Relaxed point defects in ZnPr2O4 (P42/ncm)

Each is one defect in a periodic cell, named by the atoms that it adds and removes. Nearby atoms may have rearranged, and its site needn't be the most stable one. Unless it was free, the lattice is the bulk crystal's, which may come from another functional.

O in place of one Pr atom (O65Pr31Zn16, charge -3), loosely relaxed in r2SCAN:
112
Lattice="11.1365 0 0 0 11.1365 0 0 0 12.4338" pbc="T T T"
O 4.164 1.342 0.031
O 9.741 1.38 0.018
Zn 2.799 2.776 0.005
O 1.408 4.181 0.026
O 4.181 6.909 0.019
O 1.431 9.751 0.033
Zn 0.001 11.119 0.004
Zn 8.332 8.34 0.145
Zn 5.584 11.121 0.209
O 9.795 4.135 0.286
O 4.202 4.151 0.339
O 9.764 9.721 0.421
O 4.239 9.67 0.508
Pr 2.686 0.092 1.698
Pr 8.307 0.171 1.71
Pr 0.087 2.687 1.693
Pr 0.101 8.248 1.734
Pr 5.688 2.807 1.771
Pr 8.463 5.535 1.774
Pr 2.673 5.592 1.767
Pr 5.586 8.013 1.827
O 6.036 5.481 2.052
O 0.297 0.314 2.246
O 5.972 0.379 2.249
O 2.45 2.476 2.203
O 0.046 5.874 2.242
O 8.108 2.607 2.297
O 8.042 7.927 2.313
O 2.442 7.992 2.336
O 4.863 5.949 2.828
O 5.212 8.851 3.931
O 8.723 10.928 3.941
O 5.056 2.58 3.965
O 10.934 2.927 3.975
O 2.39 5.02 3.984
O 8.785 5.175 3.997
O 10.884 8.735 3.954
O 2.96 10.963 3.969
Pr 5.442 0.1 4.5
Pr 2.743 2.755 4.481
Pr 8.472 8.478 4.541
Pr 11.099 11.128 4.522
Pr 8.54 2.855 4.571
Pr 0.042 5.406 4.551
Pr 2.866 8.522 4.559
O 6.98 1.459 5.9
Zn 5.532 2.944 5.933
Zn 2.918 5.54 5.933
O 1.439 6.978 5.921
Zn 5.564 8.34 5.926
O 1.395 1.398 5.991
Zn 8.321 5.571 6.007
O 7.089 7.11 6.06
Zn 0.014 8.358 6.139
O 6.934 9.813 6.105
Zn 8.349 0.02 6.17
O 9.797 6.944 6.152
O 1.387 9.769 6.217
O 9.77 1.38 6.272
Zn 2.796 0.02 6.362
O 4.2 1.414 6.384
O 7.037 4.128 6.41
O 4.107 7.067 6.351
Zn 0.024 2.785 6.481
O 1.408 4.199 6.472
O 9.768 4.182 6.541
O 9.734 9.738 6.488
O 4.184 9.766 6.501
O 4.155 4.176 6.666
Pr 5.695 5.739 7.724
Pr 5.672 0.036 7.916
Pr 2.76 2.717 7.928
Pr 8.22 2.678 7.935
Pr 0.092 5.737 7.919
Pr 8.254 8.301 7.931
Pr 2.729 8.282 7.96
Pr 0.051 11.129 7.96
O 2.457 0.191 8.516
O 8.095 0.193 8.469
O 0.283 2.374 8.536
O 8.128 5.966 8.53
O 0.269 8.181 8.491
O 5.913 8.214 8.548
O 5.931 2.348 8.609
O 2.401 6.008 8.625
O 5.276 5.261 10.096
O 3.059 3.055 10.203
O 8.695 3.059 10.175
O 10.876 5.274 10.185
O 8.68 8.669 10.211
O 10.827 10.821 10.236
O 5.252 10.863 10.196
O 3.112 8.667 10.251
Pr 5.481 2.816 10.749
Pr 11.077 2.862 10.727
Pr 2.891 5.491 10.748
Pr 8.442 5.54 10.723
Pr 2.899 11.046 10.733
Pr 8.419 11.025 10.74
Pr 11.033 8.439 10.755
Pr 5.531 8.493 10.769
O 1.385 1.388 12.097
O 6.956 1.409 12.145
O 6.952 6.992 12.069
Zn 5.591 5.54 12.241
O 1.399 6.971 12.156
Zn 8.367 2.792 12.291
O 7.017 4.196 12.329
Zn 0.011 5.569 12.368
O 9.742 6.96 12.401
Zn 2.823 8.345 12.432
O 7.025 9.797 12.411

O in place of one Zn atom (O65Pr32Zn15, charge -4), loosely relaxed in r2SCAN:
112
Lattice="11.1365 0 0 0 11.1365 0 0 0 12.4338" pbc="T T T"
O 1.412 4.156 0.029
O 4.196 6.97 0.106
O 9.767 6.956 0.109
O 1.384 9.648 0.144
O 9.725 4.174 0.228
O 4.208 1.382 0.287
O 6.956 4.172 0.293
Zn 2.786 8.32 0.348
O 9.729 9.732 0.254
O 4.205 4.185 0.441
Zn 5.59 5.602 0.359
O 4.159 9.754 0.466
Pr 2.478 0.158 1.615
Pr 8.509 0.042 1.731
Pr 5.774 2.516 1.702
Pr 11.09 2.647 1.713
Pr 2.599 5.533 1.748
Pr 8.362 5.68 1.704
Pr 11.129 8.343 1.655
Pr 5.76 8.449 1.753
O 8.23 2.401 2.28
O 2.287 2.533 2.342
O 0.172 5.772 2.302
O 5.994 6.049 2.346
O 2.382 7.91 2.347
O 8.168 8.176 2.313
O 6.148 0.162 2.368
O 0.11 0.348 2.364
O 5.437 2.992 3.94
O 3.235 5.173 3.929
O 10.896 8.685 3.95
O 2.978 10.886 3.882
O 10.715 3.091 4.017
O 8.564 5.219 3.966
O 5.166 8.725 3.96
O 8.759 10.841 4.057
Pr 2.901 2.79 4.52
Pr 8.389 2.858 4.547
Pr 5.611 5.42 4.501
Pr 10.976 5.514 4.533
Pr 2.782 8.512 4.494
Pr 5.472 11.089 4.538
Pr 8.522 8.423 4.559
Pr 11.101 11.019 4.573
O 1.424 6.948 5.844
O 1.381 1.401 5.922
O 6.953 6.96 5.868
O 6.994 1.376 6.005
O 1.419 4.182 5.996
Zn 2.831 5.546 5.956
Zn 5.549 8.361 6.011
O 4.183 1.383 6.118
Zn 11.134 2.82 6.084
O 9.75 6.957 6.114
O 6.949 9.734 6.051
Zn 8.368 11.1 6.145
O 4.192 6.951 6.188
O 9.742 1.403 6.294
Zn 5.601 2.749 6.337
O 6.968 4.188 6.301
O 1.408 9.714 6.284
Zn 2.77 0.022 6.367
O 4.234 4.187 6.488
Zn 8.365 5.595 6.479
Zn 0.01 8.301 6.497
O 4.149 9.728 6.53
O 9.724 4.135 6.707
O 9.783 9.769 6.695
Pr 5.61 5.761 7.905
Pr 2.752 8.123 7.893
Pr 0.139 0.318 7.961
Pr 8.218 2.525 8.031
Pr 2.925 2.829 8.04
Pr 0.249 5.414 7.976
Pr 8.153 8.471 8
Pr 5.49 11.081 8.073
O 7.946 6.089 8.445
O 0.443 7.756 8.441
O 2.574 0.442 8.471
O 5.704 2.361 8.499
O 2.673 5.712 8.472
O 5.728 8.162 8.496
O 0.714 3.012 8.552
O 7.694 10.851 8.644
O 9.776 1.451 9.361
O 0.237 10.394 9.971
O 7.968 3.501 10.123
O 10.787 5.359 10.208
O 5.344 5.479 10.195
O 2.971 8.361 10.179
O 8.825 8.429 10.198
O 4.906 10.68 10.247
O 3.298 3.24 10.27
Pr 5.652 3.046 10.743
Pr 8.387 5.693 10.674
Pr 0.075 8.237 10.703
Pr 2.521 10.857 10.739
Pr 11.064 2.842 10.773
Pr 2.974 5.577 10.791
Pr 5.363 8.361 10.799
Pr 8.846 10.986 10.783
O 1.458 1.423 11.997
O 6.955 1.38 11.989
O 1.434 6.878 12.224
O 6.973 6.967 12.199
Zn 5.516 11.132 12.166
Zn 2.859 2.779 12.29
Zn 8.336 2.788 12.349
Zn 8.367 8.381 12.35
O 6.907 9.723 12.315
O 9.75 1.447 12.368
Zn 11.131 5.529 12.407

Pr in place of one O atom (O63Pr33Zn16, charge +3), loosely relaxed in r2SCAN:
112
Lattice="11.1365 0 0 0 11.1365 0 0 0 12.4338" pbc="T T T"
Zn 0.043 5.528 0.139
Zn 8.312 8.389 0.139
O 4.351 4.054 0.22
O 7.093 4.307 0.154
O 4.179 6.964 0.204
O 9.746 6.96 0.152
O 1.258 9.61 0.154
O 3.997 9.877 0.211
O 9.787 4.151 0.281
O 9.701 9.768 0.283
Zn 5.5 0.04 0.354
Zn 2.855 2.739 0.352
Zn 5.589 5.636 0.373
Zn 2.765 8.286 0.372
Pr 2.512 0.091 1.647
Pr 5.839 2.691 1.646
Pr 8.449 0.027 1.819
Pr 11.04 2.758 1.819
Pr 2.661 5.582 1.77
Pr 8.344 5.667 1.75
Pr 0.01 8.251 1.75
Pr 5.694 8.338 1.771
O 0.089 0.384 2.127
O 8.264 2.401 2.125
O 6.062 0.249 2.267
O 2.29 2.535 2.267
O 0.235 5.692 2.315
O 8.118 8.221 2.315
O 5.935 5.928 2.353
O 2.419 7.992 2.352
O 5.414 2.869 3.901
O 3.224 5.078 3.923
O 5.127 8.842 3.921
O 2.934 11.051 3.902
O 10.743 2.879 4.04
O 8.521 5.08 3.971
O 10.973 8.839 3.972
O 8.747 11.041 4.039
Pr 11.125 0.049 4.525
Pr 5.428 0.093 4.525
Pr 2.923 2.69 4.527
Pr 8.364 2.733 4.524
Pr 5.569 5.25 4.515
Pr 2.783 8.668 4.514
Pr 10.984 5.403 4.575
Pr 8.509 8.517 4.574
O 6.934 6.933 5.762
O 1.419 6.986 5.765
Zn 2.8 5.543 5.899
Zn 5.553 8.376 5.895
O 1.374 4.177 6.025
O 9.745 6.959 6.04
O 6.978 9.742 6.022
O 1.392 1.397 6.065
O 6.96 1.386 6.064
O 4.177 1.391 6.248
Zn 11.116 2.788 6.201
Zn 8.33 5.562 6.179
O 4.178 6.959 6.199
Zn 0.023 8.357 6.187
Zn 8.373 11.131 6.198
O 9.745 1.392 6.356
O 6.946 4.131 6.457
O 4.209 4.193 6.53
O 9.696 4.155 6.471
O 4.146 9.727 6.528
O 1.408 9.788 6.46
O 9.792 9.763 6.472
Zn 2.801 0.064 6.692
Zn 5.552 2.719 6.69
Pr 5.74 5.928 7.768
Pr 2.615 7.989 7.769
Pr 11.135 0.122 7.933
Pr 8.351 2.661 7.934
Pr 2.577 3.015 7.885
Pr 5.777 10.904 7.883
Pr 11.071 5.58 7.957
Pr 8.419 8.335 7.956
O 2.276 5.651 8.417
O 8.196 5.99 8.431
O 0.157 7.927 8.431
O 6.078 8.269 8.418
O 8.226 0.024 8.532
O 0.127 2.76 8.532
O 2.443 0.622 8.724
O 5.907 2.162 8.724
O 3.501 3.465 9.937
O 4.847 10.451 9.931
O 5.357 5.84 10.073
O 2.992 8.08 10.074
O 8.479 3.381 10.168
O 11.008 10.539 10.167
O 10.84 5.495 10.277
O 8.651 8.426 10.276
Pr 6.006 3.646 10.548
Pr 2.345 10.273 10.549
Pr 4.179 1.39 10.59
Pr 2.891 5.639 10.698
Pr 8.505 5.768 10.747
Pr 10.99 8.151 10.746
Pr 5.459 8.281 10.699
Pr 11.072 3.013 10.796
Pr 8.421 10.906 10.796
O 1.783 1.212 11.844
O 6.561 1.569 11.846
O 9.744 1.391 12.088
Zn 11.135 0.003 12.305
Zn 8.353 2.78 12.303
O 1.4 6.91 12.281
O 6.955 7.008 12.277
O 1.483 4.109 12.36
O 6.87 9.808 12.359

Pr in place of one O atom (O63Pr33Zn16, charge +5), loosely relaxed in r2SCAN:
112
Lattice="11.1365 0 0 0 11.1365 0 0 0 12.4338" pbc="T T T"
Zn 8.408 2.778 0.114
O 6.951 4.151 0.11
Zn 5.563 5.562 0.147
O 4.153 6.951 0.1
Zn 2.78 8.409 0.084
Zn 5.681 0.043 0.225
Zn 0.045 5.677 0.229
O 9.72 6.969 0.169
O 6.971 9.718 0.167
O 4.185 4.186 0.256
Zn 8.344 8.342 0.308
O 4.237 9.729 0.338
O 9.73 4.234 0.35
O 9.757 9.755 0.453
Zn 11.071 11.07 0.544
Pr 8.222 5.605 1.747
Pr 5.602 8.224 1.746
Pr 2.897 0.123 1.764
Pr 8.175 0.062 1.798
Pr 5.614 2.802 1.764
Pr 0.131 2.893 1.765
Pr 2.807 5.618 1.765
Pr 0.071 8.175 1.793
O 2.556 2.55 2.076
O 8.146 2.445 2.221
O 2.456 8.151 2.21
O 5.749 0.384 2.252
O 0.469 0.467 2.297
O 5.72 5.727 2.314
O 0.392 5.752 2.254
O 8.009 8.012 2.333
O 10.872 8.647 3.949
O 5.191 2.991 3.986
O 10.988 3.044 4.028
O 2.994 5.188 3.986
O 8.738 5.179 3.953
O 5.177 8.738 3.952
O 8.651 10.866 3.952
O 3.043 10.985 4.028
Pr 2.826 2.822 4.522
Pr 8.456 2.837 4.525
Pr 11.093 5.432 4.53
Pr 8.411 8.406 4.536
Pr 2.835 8.456 4.522
Pr 5.431 11.094 4.53
Pr 11.097 11.093 4.488
Pr 5.426 5.423 4.578
O 6.936 6.935 5.82
O 6.936 1.379 5.905
O 1.381 6.934 5.904
O 1.378 1.378 6.094
O 9.751 1.366 6.134
Zn 11.128 8.34 6.074
O 1.367 9.75 6.134
Zn 8.341 11.126 6.073
Zn 11.116 2.777 6.207
O 6.959 4.13 6.167
Zn 8.341 5.529 6.191
O 9.741 6.924 6.17
O 4.13 6.957 6.165
Zn 5.53 8.34 6.177
O 6.926 9.74 6.169
Zn 2.778 11.115 6.209
Zn 5.549 2.767 6.275
Zn 2.768 5.546 6.269
O 4.145 1.378 6.355
O 1.38 4.144 6.356
O 9.672 9.671 6.398
O 4.139 4.137 6.552
O 9.748 4.147 6.614
O 4.148 9.747 6.612
Pr 11.02 11.019 7.749
Pr 5.807 0.056 7.817
Pr 0.059 5.804 7.818
Pr 2.685 2.683 7.919
Pr 8.268 2.695 7.932
Pr 5.64 5.641 7.884
Pr 8.211 8.212 7.852
Pr 2.697 8.266 7.931
O 8.17 0.283 8.411
O 7.973 5.877 8.386
O 5.873 7.976 8.387
O 0.286 8.167 8.41
O 5.87 2.462 8.527
O 2.467 5.868 8.528
O 2.277 0.13 8.783
O 0.122 2.278 8.788
O 10.582 10.58 10.007
O 10.575 5.803 10.095
O 5.805 10.579 10.096
O 8.422 3.356 10.185
O 5.416 5.413 10.215
O 3.355 8.432 10.183
O 8.411 8.409 10.207
O 2.939 2.935 10.252
Pr 0.977 0.977 10.558
Pr 10.691 3.621 10.635
Pr 3.622 10.705 10.63
Pr 8.181 5.728 10.687
Pr 5.728 8.185 10.689
Pr 10.877 8.278 10.653
Pr 8.281 10.875 10.656
Pr 5.65 2.949 10.753
Pr 2.95 5.64 10.752
O 7.135 1.352 12.099
O 1.353 7.129 12.094
O 10.408 1.606 12.173
O 1.607 10.409 12.172
O 4.179 1.351 12.307
Zn 2.86 2.858 12.329
O 1.351 4.174 12.305
O 6.944 6.944 12.335

Pr in place of one O atom (O63Pr33Zn16, charge +4, atomic moments summing to 0.6 μB), loosely relaxed in r2SCAN:
112
Lattice="11.1365 0 0 0 11.1365 0 0 0 12.4338" pbc="T T T"
Zn 8.413 2.766 0.116
O 6.941 4.14 0.108
Zn 5.544 5.543 0.139
O 4.141 6.94 0.094
Zn 2.769 8.414 0.074
Zn 5.696 0.034 0.236
O 4.148 4.147 0.193
Zn 0.035 5.692 0.238
O 9.709 6.966 0.182
O 6.967 9.707 0.177
O 9.743 4.215 0.373
Zn 8.34 8.339 0.351
O 4.218 9.743 0.357
O 9.748 9.748 0.51
Zn 11.072 11.071 0.525
Pr 2.868 0.192 1.72
Pr 0.205 2.863 1.719
Pr 8.211 5.576 1.742
Pr 5.567 8.213 1.742
Pr 8.182 0.098 1.794
Pr 5.565 2.812 1.771
Pr 2.818 5.573 1.769
Pr 0.112 8.186 1.788
O 8.104 2.467 2.229
O 2.661 2.648 2.216
O 2.481 8.108 2.219
O 5.767 0.391 2.264
O 0.468 0.462 2.292
O 5.671 5.681 2.304
O 0.401 5.774 2.262
O 7.958 7.966 2.355
O 10.883 8.66 3.943
O 8.667 10.871 3.945
O 5.23 3.01 4.02
O 10.991 3.037 3.998
O 3.01 5.229 4.018
O 8.722 5.179 3.954
O 5.175 8.722 3.956
O 3.032 10.984 4.004
Pr 8.448 2.836 4.512
Pr 11.092 5.422 4.515
Pr 2.834 8.448 4.511
Pr 8.416 8.411 4.53
Pr 5.416 11.09 4.519
Pr 11.107 11.1 4.481
Pr 2.845 2.842 4.55
Pr 5.427 5.428 4.582
O 6.94 6.94 5.809
O 6.937 1.374 5.896
O 1.375 6.935 5.898
O 1.372 1.372 6.095
O 9.754 1.369 6.135
Zn 11.13 8.344 6.072
O 1.37 9.752 6.141
Zn 8.346 11.128 6.068
Zn 11.116 2.78 6.171
O 6.965 4.132 6.19
Zn 8.344 5.533 6.172
O 9.742 6.931 6.159
O 4.133 6.964 6.191
Zn 5.533 8.344 6.168
O 6.933 9.74 6.159
Zn 2.779 11.114 6.193
Zn 5.556 2.767 6.279
Zn 2.768 5.555 6.278
O 4.149 1.376 6.354
O 1.376 4.149 6.353
O 9.681 9.679 6.402
O 4.147 4.146 6.571
O 9.752 4.15 6.597
O 4.152 9.751 6.602
Pr 5.809 0.056 7.819
Pr 0.057 5.802 7.82
Pr 11.025 11.029 7.768
Pr 2.68 2.682 7.918
Pr 8.282 2.696 7.937
Pr 5.652 5.651 7.882
Pr 8.219 8.219 7.853
Pr 2.697 8.277 7.938
O 8.174 0.28 8.41
O 7.99 5.891 8.376
O 5.889 7.989 8.38
O 0.28 8.168 8.41
O 5.89 2.445 8.524
O 2.449 5.885 8.526
O 2.291 0.13 8.79
O 0.119 2.294 8.797
O 10.555 10.552 10.018
O 10.563 5.796 10.09
O 5.8 10.57 10.09
O 2.984 2.976 10.204
O 8.436 3.384 10.173
O 5.442 5.436 10.212
O 8.399 8.399 10.211
O 3.378 8.452 10.174
Pr 0.959 0.96 10.566
Pr 3.625 10.718 10.647
Pr 10.699 3.619 10.653
Pr 8.18 5.735 10.682
Pr 5.73 8.186 10.685
Pr 10.88 8.278 10.662
Pr 8.282 10.881 10.665
Pr 5.638 2.945 10.761
Pr 2.946 5.621 10.761
O 7.147 1.345 12.086
O 1.347 7.139 12.079
O 10.278 1.559 12.16
O 1.558 10.274 12.158
O 4.28 1.367 12.299
Zn 2.777 2.771 12.276
O 1.365 4.271 12.297
O 6.934 6.935 12.354

Pr in place of one Zn atom (O64Pr33Zn15, charge +1), loosely relaxed in r2SCAN:
112
Lattice="11.1365 0 0 0 11.1365 0 0 0 12.4338" pbc="T T T"
O 4.196 6.935 0.008
Zn 2.84 8.314 0.01
Zn 5.617 0.003 0.133
O 9.774 7.056 0.092
O 6.961 9.675 0.115
O 4.16 4.173 0.163
O 9.712 4.298 0.23
Zn 0.014 5.626 0.162
O 1.537 9.719 0.182
O 4.235 9.738 0.312
O 9.719 1.651 0.498
Zn 8.353 8.34 0.485
O 9.661 9.747 0.982
Pr 2.884 0.183 1.749
Pr 2.823 5.534 1.732
Pr 5.545 8.173 1.732
Pr 8.126 0.313 1.778
Pr 0.212 2.898 1.761
Pr 5.49 2.852 1.773
Pr 8.168 5.452 1.753
Pr 0.233 8.18 1.751
O 5.683 0.428 2.239
O 0.594 0.535 2.247
O 2.674 2.626 2.195
O 5.65 5.601 2.268
O 0.394 5.702 2.252
O 2.639 7.916 2.292
O 7.807 2.73 2.371
O 7.857 7.799 2.413
O 5.225 8.727 3.942
O 10.923 8.708 3.943
O 5.155 3.02 4.043
O 10.909 3.021 3.984
O 3.021 5.192 4.003
O 8.748 5.207 3.971
O 3.047 10.899 3.972
O 8.7 10.982 3.955
Pr 0.004 0.014 4.439
Pr 2.821 2.833 4.544
Pr 11.109 5.421 4.517
Pr 2.855 8.461 4.527
Pr 8.465 8.471 4.482
Pr 5.422 11.109 4.517
Pr 8.456 2.848 4.558
Pr 5.419 5.414 4.56
O 6.977 6.964 5.819
O 6.942 1.384 5.891
O 1.386 6.956 5.87
O 1.375 1.375 5.952
Zn 8.358 5.554 6.098
O 4.17 6.959 6.149
Zn 5.567 8.349 6.087
Zn 0.001 8.38 6.131
O 6.957 9.748 6.13
Zn 8.366 -0.001 6.153
Zn 5.555 2.776 6.231
O 6.961 4.16 6.172
Zn 2.78 5.564 6.237
O 9.753 6.962 6.15
O 1.378 9.766 6.233
O 4.157 1.381 6.273
O 9.76 1.374 6.299
O 1.388 4.165 6.257
Zn 2.764 11.135 6.346
Zn 0.002 2.767 6.359
O 9.742 4.171 6.543
O 4.175 9.737 6.498
O 4.169 4.171 6.576
O 9.73 9.731 6.563
Pr 5.667 0.053 7.841
Pr 0.081 5.706 7.82
Pr 8.217 8.2 7.821
Pr 0.023 0.005 7.94
Pr 2.713 2.7 7.935
Pr 8.257 2.72 7.931
Pr 5.67 5.663 7.894
Pr 2.741 8.268 7.909
O 7.995 0.27 8.41
O 8.035 5.825 8.411
O 2.5 5.91 8.445
O 5.842 8.032 8.396
O 0.32 8.057 8.407
O 2.522 0.215 8.531
O 0.29 2.514 8.517
O 5.891 2.492 8.477
O 3.228 3.282 10.068
O 10.767 5.564 10.097
O 8.432 8.352 10.144
O 10.461 10.498 10.104
O 5.507 10.663 10.107
O 8.667 3.176 10.172
O 5.423 5.492 10.186
O 3.183 8.533 10.177
Pr 10.943 8.109 10.599
Pr 8.05 10.779 10.562
Pr 5.555 2.923 10.718
Pr 11.035 3.211 10.66
Pr 2.936 5.608 10.698
Pr 8.34 5.652 10.721
Pr 5.601 8.251 10.707
Pr 3.129 10.922 10.711
O 1.468 1.485 11.598
O 7.052 1.302 11.994
Zn 2.804 2.802 12.106
O 1.387 6.983 12.08
Zn 8.352 2.815 12.227
Pr 11.04 0.008 12.256
O 4.233 1.398 12.264
O 1.41 4.224 12.339
O 6.985 6.919 12.304
O 6.927 4.123 12.382
Zn 5.575 5.542 12.423

Zn in place of one O atom (O63Pr32Zn17, charge +2), loosely relaxed in r2SCAN:
112
Lattice="11.1365 0 0 0 11.1365 0 0 0 12.4338" pbc="T T T"
Zn 0.063 0.061 0.016
O 6.944 4.196 0.086
O 4.199 6.942 0.086
O 9.762 7.006 0.145
O 7.008 9.759 0.145
Zn 5.623 0.023 0.155
Zn 8.306 2.799 0.218
O 4.133 4.131 0.191
Zn 5.551 5.548 0.157
Zn 0.025 5.621 0.156
Zn 2.801 8.303 0.217
Zn 8.381 8.379 0.272
O 9.708 4.241 0.406
O 4.242 9.706 0.406
O 9.802 9.801 0.357
Pr 8.276 0.136 1.707
Pr 5.493 2.761 1.713
Pr 2.764 5.491 1.714
Pr 0.136 8.274 1.707
Pr 2.79 0.156 1.753
Pr 0.157 2.788 1.752
Pr 8.24 5.63 1.755
Pr 5.631 8.238 1.755
O 0.394 0.391 2.159
O 5.745 0.368 2.259
O 2.532 2.53 2.301
O 7.997 2.513 2.272
O 0.371 5.743 2.259
O 5.765 5.762 2.323
O 2.514 7.996 2.272
O 8.042 8.04 2.331
O 10.926 8.69 3.909
O 8.693 10.922 3.908
O 5.217 3.025 3.988
O 10.879 3.028 4.001
O 3.027 5.216 3.988
O 8.708 5.217 3.983
O 5.218 8.705 3.983
O 3.03 10.876 4
Pr 11.105 11.104 4.439
Pr 8.393 2.858 4.511
Pr 11.113 5.444 4.516
Pr 2.861 8.39 4.51
Pr 8.427 8.425 4.533
Pr 5.446 11.111 4.517
Pr 2.868 2.867 4.576
Pr 5.408 5.408 4.569
O 6.94 6.939 5.813
O 6.936 1.386 5.899
O 1.387 6.935 5.9
Zn 8.353 0.006 6.015
O 1.351 1.349 5.993
Zn 0.007 8.351 6.015
Zn 11.112 2.78 6.148
O 9.757 6.959 6.127
O 6.96 9.755 6.127
Zn 2.782 11.109 6.147
O 9.739 1.383 6.201
O 6.969 4.151 6.236
Zn 8.363 5.558 6.159
O 4.153 6.968 6.236
Zn 5.56 8.362 6.159
O 1.385 9.737 6.203
O 4.136 1.38 6.333
O 1.382 4.135 6.333
Zn 5.56 2.762 6.421
Zn 2.763 5.558 6.422
O 9.721 9.719 6.353
O 4.175 4.173 6.627
O 9.756 4.163 6.619
O 4.165 9.754 6.619
Pr 11.058 11.058 7.81
Pr 2.65 2.647 7.947
Pr 8.293 2.648 7.912
Pr 5.747 5.747 7.875
Pr 11.111 5.786 7.907
Pr 2.652 8.29 7.912
Pr 8.325 8.322 7.908
Pr 5.787 11.111 7.908
O 8.116 5.991 8.403
O 5.994 8.116 8.404
O 8.196 0.173 8.463
O 5.952 2.363 8.497
O 2.363 5.949 8.497
O 0.176 8.195 8.463
O 2.281 0.223 8.756
O 0.225 2.28 8.757
O 3.327 3.325 10.034
O 8.403 3.311 10.141
O 3.311 8.402 10.14
O 10.742 10.74 10.148
Zn 1.048 1.046 10.233
O 5.528 5.525 10.177
O 10.659 5.559 10.179
O 8.521 8.521 10.241
O 5.562 10.658 10.179
Pr 5.649 2.987 10.717
Pr 2.992 5.648 10.717
Pr 8.267 5.7 10.704
Pr 5.7 8.264 10.704
Pr 10.675 3.282 10.787
Pr 10.97 8.356 10.751
Pr 3.284 10.674 10.785
Pr 8.358 10.969 10.751
Zn 2.6 2.597 11.781
O 6.977 1.401 12.116
O 1.404 6.973 12.116
O 4.081 1.343 12.345
O 1.346 4.079 12.344
O 6.974 6.971 12.326
O 9.841 1.503 12.428
O 1.504 9.838 12.427

Zn in place of one O atom (O63Pr32Zn17, charge +4), loosely relaxed in r2SCAN:
112
Lattice="11.1365 0 0 0 11.1365 0 0 0 12.4338" pbc="T T T"
Zn 0.01 0.008 0.127
O 6.949 4.181 0.106
O 4.184 6.946 0.104
O 7.003 9.753 0.146
Zn 5.636 0.029 0.176
Zn 8.358 2.793 0.163
Zn 0.031 5.636 0.195
Zn 5.568 5.565 0.19
O 9.756 7.004 0.152
Zn 2.796 8.353 0.16
O 4.167 4.164 0.321
Zn 8.371 8.369 0.257
O 9.716 4.253 0.39
O 4.255 9.712 0.383
O 9.792 9.793 0.38
Pr 8.254 0.094 1.739
Pr 0.101 8.259 1.738
Pr 2.823 0.108 1.788
Pr 0.113 2.817 1.787
Pr 5.593 2.766 1.764
Pr 2.773 5.592 1.766
Pr 8.246 5.634 1.765
Pr 5.633 8.246 1.767
O 0.388 0.382 2.166
O 8.096 2.474 2.246
O 2.482 8.095 2.247
O 5.763 0.363 2.261
O 2.506 2.502 2.251
O 0.373 5.765 2.267
O 5.783 5.785 2.337
O 8.051 8.054 2.321
O 10.904 8.669 3.925
O 8.669 10.9 3.926
O 5.237 3.027 4.007
O 10.884 3.024 4.035
O 3.033 5.233 4.009
O 8.703 5.205 3.992
O 5.208 8.703 3.993
O 3.027 10.883 4.036
Pr 11.092 11.091 4.419
Pr 8.404 2.856 4.524
Pr 11.091 5.437 4.53
Pr 2.859 8.403 4.524
Pr 8.395 8.393 4.54
Pr 5.438 11.091 4.53
Pr 2.86 2.855 4.563
Pr 5.442 5.439 4.58
O 6.926 1.38 5.912
O 1.383 6.924 5.911
O 6.939 6.938 5.861
O 1.333 1.331 6.022
Zn 11.134 8.324 6.005
Zn 8.326 11.132 6.005
O 9.754 6.926 6.145
O 6.928 9.752 6.146
O 9.735 1.359 6.2
Zn 11.116 2.769 6.152
O 6.971 4.141 6.238
Zn 8.358 5.537 6.214
O 4.143 6.969 6.24
Zn 5.539 8.357 6.213
O 1.362 9.732 6.199
Zn 2.772 11.114 6.153
O 4.126 1.388 6.34
O 1.39 4.124 6.338
O 9.672 9.67 6.333
Zn 5.553 2.766 6.358
Zn 2.769 5.549 6.356
O 4.174 4.171 6.615
O 9.764 4.138 6.659
O 4.14 9.761 6.662
Pr 10.982 10.977 7.702
Pr 5.782 0.01 7.893
Pr 8.274 2.652 7.921
Pr 5.714 5.713 7.891
Pr 0.011 5.78 7.892
Pr 2.653 8.27 7.92
Pr 8.276 8.275 7.903
Pr 2.684 2.684 7.96
O 8.198 0.175 8.442
O 8.081 5.952 8.423
O 5.953 8.081 8.425
O 0.178 8.196 8.441
O 5.92 2.402 8.512
O 2.403 5.916 8.511
O 2.284 0.278 8.818
O 0.275 2.288 8.818
Zn 0.88 0.886 10.009
O 10.694 10.689 10.118
O 3.225 3.223 10.158
O 8.424 3.312 10.17
O 5.472 5.469 10.201
O 10.661 5.633 10.187
O 3.31 8.422 10.17
O 8.499 8.495 10.237
O 5.626 10.662 10.189
Pr 5.66 2.991 10.71
Pr 10.714 3.371 10.75
Pr 2.993 5.657 10.71
Pr 8.261 5.7 10.721
Pr 5.7 8.26 10.722
Pr 10.95 8.316 10.72
Pr 3.363 10.711 10.748
Pr 8.322 10.947 10.721
O 7.015 1.397 12.129
O 1.399 7.01 12.131
Zn 2.852 2.851 12.15
O 10.066 1.573 12.299
O 6.967 6.966 12.319
O 1.573 10.059 12.303
O 4.023 1.326 12.353
O 1.33 4.024 12.356
